Relaxed structures: Pnma NiSi(001) on P-4m2 AlInP2(100) [zincblende (110)]

4 cells of NiSi(001) on 3 of AlInP2(100), with [010] along [011]; the film is strained by +4.5% and −4.0% in the plane and −1.0% along its normal. The learned potential PET-MAD placed the film on the substrate, for up to three pairs of terminations. DFT then relaxed up to 6 Å on each side of the interface, with the rest of the substrate held and the rest of the film rigid, and the same atoms of each slab alone.

The interface (15 Al, 15 In, 40 Ni, 30 P and 40 Si atoms), relaxed in r2SCAN+rVV10:
140
Lattice="3.9996 5.688 0 -7.9992 5.688 0 0 0 46.08" pbc="T T F"
P -2.005 3.938 7.041
P 1.995 3.938 7.041
P -2.005 9.625 7.041
In -4.005 5.266 7.623
In -0.006 5.266 7.623
In -4.005 10.954 7.623
Al -1.999 2.82 9.129
Al -5.999 8.508 9.129
Al -1.999 8.508 9.129
P 0 1.528 9.179
P -4 7.216 9.179
P 0 7.216 9.179
P -1.998 4.105 11.172
P 2.001 4.105 11.172
In -3.997 5.67 11.219
In 0.002 5.67 11.219
P -1.999 9.793 11.172
In -3.997 11.358 11.219
P 0 1.55 13.187
Al -2 2.844 13.187
Al 2 2.844 13.187
P -4 7.238 13.187
P 0 7.238 13.187
Al -2 8.532 13.187
In 0 0 15.187
P -2 4.138 15.187
P 2 4.138 15.187
In -4 5.688 15.187
In 0 5.688 15.187
P -2 9.826 15.187
P 0 1.55 17.187
Al -2 2.844 17.187
Al 2 2.844 17.187
P -4 7.238 17.187
P 0 7.238 17.187
Al -2 8.532 17.187
In 0 0 19.186
P -2 4.138 19.186
P 2 4.138 19.186
In -4 5.688 19.186
In 0 5.688 19.186
P -2 9.826 19.186
Al -1.976 2.809 21.119
P 0.003 7.263 21.144
Al 1.988 2.827 21.206
P -3.989 7.254 21.181
Al -1.995 8.555 21.195
P 0 1.495 21.252
P -1.962 4.169 23.027
In 0.054 5.635 23.056
P 1.985 4.071 23.244
In -3.953 5.718 23.191
P -1.973 9.876 23.183
In -4.033 11.326 23.303
Al -1.887 2.793 24.922
P 0.038 7.349 24.894
P -3.982 7.494 25.064
Al -1.778 8.8 25.299
P 0.025 1.351 25.43
Al 1.723 3.073 25.447
Si -4.924 6.355 26.703
Si 0.502 6.676 26.948
Si -1.305 3.927 26.956
Ni -3.051 7.459 27.319
Ni -1.266 1.502 27.387
Ni -5.317 4.293 27.39
Ni 0.859 4.467 27.428
Ni -6.997 6.23 27.482
Si -3.524 9.717 27.695
Ni -5.358 8.446 27.843
Ni -3.142 2.99 28.09
Ni -1.185 5.819 28.187
Si -3.398 5.253 28.408
Si 0.476 2.507 28.531
Si 2.596 5.276 28.584
Si -1.301 8.085 28.578
Si -5.986 4.933 29.519
Si -3.885 7.686 29.493
Si -1.849 1.999 29.577
Si 0.186 4.839 29.632
Ni -2.112 4.323 30.133
Ni -6.11 7.173 30.082
Ni -0.084 7.147 30.19
Ni -4.107 9.927 30.155
Ni -4.125 5.736 30.705
Ni -0.106 2.869 30.791
Ni 1.942 5.736 30.81
Ni -2.102 8.562 30.783
Si 0.178 0.56 31.296
Si -3.862 3.447 31.295
Si 2.139 3.392 31.331
Si -1.881 6.261 31.298
Si -1.431 3.82 32.338
Si -5.431 6.663 32.338
Si 0.569 6.664 32.338
Si -3.431 9.508 32.338
Ni -1.189 1.514 32.877
Ni -5.189 4.358 32.877
Ni 0.811 4.358 32.877
Ni -3.189 7.202 32.877
Ni -3.188 2.936 33.535
Ni -7.188 5.779 33.535
Ni -1.189 5.779 33.535
Ni -5.188 8.623 33.535
Si 0.569 2.397 34.075
Si -3.43 5.241 34.075
Si 2.569 5.241 34.075
Si -1.43 8.085 34.075
Si -1.848 1.989 35.08
Si -5.848 4.832 35.08
Si 0.151 4.832 35.08
Si -3.848 7.677 35.08
Ni -2.084 4.291 35.602
Ni -6.083 7.135 35.602
Ni -0.084 7.135 35.602
Ni -4.084 9.979 35.602
Ni -0.103 2.881 36.272
Ni -4.103 5.725 36.272
Ni 1.897 5.725 36.272
Ni -2.103 8.569 36.272
Si 0.12 0.59 36.717
Si -3.88 3.434 36.717
Si 2.119 3.434 36.717
Si -1.88 6.278 36.717
Si -1.447 3.833 37.868
Si -5.447 6.677 37.868
Si 0.553 6.677 37.868
Si -3.447 9.521 37.868
Ni -1.261 1.568 38.252
Ni -5.26 4.412 38.252
Ni 0.739 4.412 38.252
Ni -3.261 7.256 38.252
Ni -3.283 3.006 38.892
Ni -7.283 5.851 38.892
Ni -1.283 5.851 38.892
Ni -5.283 8.694 38.892
Si 0.557 2.409 39.142
Si -3.443 5.253 39.142
Si 2.557 5.253 39.142
Si -1.443 8.097 39.142

The strained slab of Pnma NiSi(001) alone (40 Ni and 40 Si atoms), relaxed in r2SCAN+rVV10:
80
Lattice="3.9996 5.688 0 -7.9992 5.688 0 0 0 25.6" pbc="T T F"
Si -1.221 3.679 6.53
Si -5.222 6.524 6.531
Si 0.496 6.726 6.937
Si -3.503 9.57 6.936
Ni -1.28 1.494 7.068
Ni -5.28 4.338 7.067
Ni 0.81 4.466 7.065
Ni -3.189 7.31 7.065
Ni -3.115 3.091 7.623
Ni -1.299 5.672 7.621
Ni -7.115 5.934 7.623
Ni -5.298 8.517 7.622
Si 0.512 2.449 8.127
Si 2.658 5.19 8.085
Si -3.488 5.293 8.128
Si -1.342 8.034 8.085
Si -1.861 2.03 9.202
Si 0.115 4.838 9.2
Si -5.86 4.874 9.202
Si -3.884 7.681 9.2
Ni -2.112 4.315 9.735
Ni -0.076 7.132 9.714
Ni -6.112 7.16 9.735
Ni -4.075 9.976 9.714
Ni -0.093 2.88 10.398
Ni -4.093 5.724 10.398
Ni 1.918 5.715 10.364
Ni -2.081 8.559 10.364
Si 0.159 0.563 10.918
Si -3.84 3.406 10.918
Si 2.162 3.411 10.919
Si -1.838 6.255 10.919
Si -1.416 3.818 11.94
Si -5.415 6.662 11.94
Si 0.584 6.662 11.94
Si -3.416 9.506 11.94
Ni -1.174 1.513 12.479
Ni -5.173 4.357 12.479
Ni 0.826 4.357 12.479
Ni -3.174 7.201 12.479
Ni -3.173 2.934 13.137
Ni -7.173 5.778 13.137
Ni -1.173 5.778 13.137
Ni -5.173 8.622 13.137
Si 0.584 2.396 13.677
Si -3.415 5.24 13.677
Si 2.584 5.24 13.677
Si -1.415 8.084 13.677
Si -1.833 1.988 14.683
Si -5.833 4.831 14.683
Si 0.167 4.831 14.683
Si -3.833 7.675 14.683
Ni -2.069 4.29 15.204
Ni -6.068 7.134 15.204
Ni -0.069 7.134 15.204
Ni -4.069 9.978 15.204
Ni -0.088 2.88 15.874
Ni -4.088 5.723 15.874
Ni 1.912 5.724 15.874
Ni -2.088 8.568 15.874
Si 0.135 0.589 16.32
Si -3.865 3.433 16.32
Si 2.135 3.433 16.32
Si -1.865 6.277 16.32
Si -1.432 3.832 17.47
Si -5.432 6.676 17.47
Si 0.568 6.676 17.47
Si -3.432 9.52 17.47
Ni -1.246 1.567 17.854
Ni -5.245 4.411 17.854
Ni 0.754 4.411 17.854
Ni -3.245 7.255 17.854
Ni -3.268 3.005 18.494
Ni -7.268 5.849 18.494
Ni -1.268 5.849 18.494
Ni -5.268 8.693 18.494
Si 0.572 2.408 18.744
Si -3.428 5.252 18.744
Si 2.572 5.252 18.744
Si -1.428 8.095 18.744

The interface (15 Al, 15 In, 40 Ni, 30 P and 40 Si atoms), relaxed in r2SCAN+rVV10:
140
Lattice="3.9996 5.688 0 -7.9992 5.688 0 0 0 46.08" pbc="T T F"
P -0.003 1.447 6.922
P -4.002 7.135 6.922
P -0.003 7.135 6.922
Al -2.002 2.474 7.596
Al -6.002 8.162 7.596
Al -2.002 8.162 7.596
In 0.002 0.021 9.047
In -3.998 5.709 9.047
In 0.002 5.709 9.047
P -2 4.163 9.214
P 2 4.163 9.214
P -2 9.851 9.214
P 0.001 1.526 11.134
P -3.999 7.214 11.134
P 0.001 7.214 11.134
Al -1.999 2.829 11.191
Al -5.998 8.517 11.191
Al -1.998 8.517 11.191
In 0 0 13.163
P -2 4.138 13.163
P 2 4.138 13.163
In -4 5.688 13.163
In 0 5.688 13.163
P -2 9.826 13.163
P 0 1.55 15.163
Al -2 2.844 15.163
Al 2 2.844 15.163
P -4 7.238 15.163
P 0 7.238 15.163
Al -2 8.532 15.163
In 0 0 17.163
P -2 4.138 17.163
P 2 4.138 17.163
In -4 5.688 17.163
In 0 5.688 17.163
P -2 9.826 17.163
P 0 1.55 19.163
Al -2 2.844 19.163
Al 2 2.844 19.163
P -4 7.238 19.163
P 0 7.238 19.163
Al -2 8.532 19.163
P 2.013 4.159 21.139
In -3.967 5.656 21.11
P -2.001 9.867 21.095
In -0.002 0.036 21.192
P -1.997 4.089 21.228
In -0.013 5.67 21.181
P -3.97 7.291 23.034
Al -1.946 8.493 22.997
Al 2.022 2.883 23.136
P 0.013 1.605 23.182
P -0.005 7.187 23.205
Al -2.029 2.819 23.3
P -1.98 9.932 24.835
In -3.863 5.628 24.891
P 1.979 4.366 25.026
In -7.81 5.925 25.307
P -1.959 3.909 25.431
In -0.271 5.947 25.442
Si 1.048 3.37 26.775
Si -1.522 9.326 26.944
Si -3.363 6.583 27.208
Ni 2.922 4.423 27.435
Ni -1.027 3.204 27.534
Ni -3.291 4.156 27.453
Ni 0.686 1.321 27.56
Ni -1.189 7.158 27.575
Si 2.467 6.695 27.818
Ni 0.636 5.424 27.98
Ni -5.202 5.614 28.173
Ni -3.185 8.543 28.28
Si -5.395 7.92 28.486
Si -1.536 5.154 28.633
Si 0.581 7.947 28.684
Si -3.355 10.783 28.716
Si -0.017 1.921 29.647
Si 2.097 4.659 29.605
Si -3.872 4.66 29.655
Si -1.844 7.519 29.743
Ni -0.128 4.158 30.201
Ni -4.133 6.991 30.22
Ni 1.865 6.902 30.261
Ni -2.104 9.823 30.298
Ni 1.856 2.719 30.812
Ni -2.135 5.534 30.89
Ni 3.872 5.54 30.904
Ni -0.077 8.41 30.913
Si -1.847 3.227 31.4
Si -5.881 6.119 31.403
Si 0.112 6.066 31.44
Si -3.9 8.925 31.405
Si 0.547 3.645 32.446
Si -3.453 6.489 32.446
Si 2.546 6.489 32.446
Si -1.453 9.333 32.446
Ni 0.788 1.339 32.985
Ni -3.211 4.183 32.985
Ni 2.788 4.183 32.985
Ni -1.211 7.027 32.985
Ni -1.211 2.761 33.643
Ni -5.21 5.605 33.643
Ni 0.789 5.605 33.643
Ni -3.211 8.449 33.643
Si -1.453 5.067 34.183
Si -5.452 7.911 34.183
Si 0.547 7.911 34.183
Si -3.453 10.755 34.183
Si 0.129 1.814 35.189
Si -3.87 4.658 35.189
Si 2.129 4.658 35.189
Si -1.871 7.502 35.189
Ni -0.106 4.117 35.71
Ni -4.106 6.96 35.71
Ni 1.894 6.961 35.71
Ni -2.106 9.805 35.71
Ni 1.874 2.706 36.38
Ni -2.125 5.55 36.38
Ni 3.874 5.55 36.38
Ni -0.126 8.394 36.38
Si -1.902 3.26 36.825
Si -5.902 6.104 36.825
Si 0.097 6.104 36.825
Si -3.902 8.947 36.825
Si 0.53 3.659 37.976
Si -3.469 6.503 37.976
Si 2.53 6.503 37.976
Si -1.469 9.347 37.976
Ni 0.717 1.393 38.36
Ni -3.283 4.237 38.36
Ni 2.716 4.237 38.36
Ni -1.283 7.081 38.36
Ni -1.306 2.832 39
Ni -5.305 5.676 39
Ni 0.694 5.676 39
Ni -3.305 8.52 39
Si -1.465 5.078 39.25
Si -5.465 7.922 39.25
Si 0.535 7.922 39.25
Si -3.465 10.766 39.25
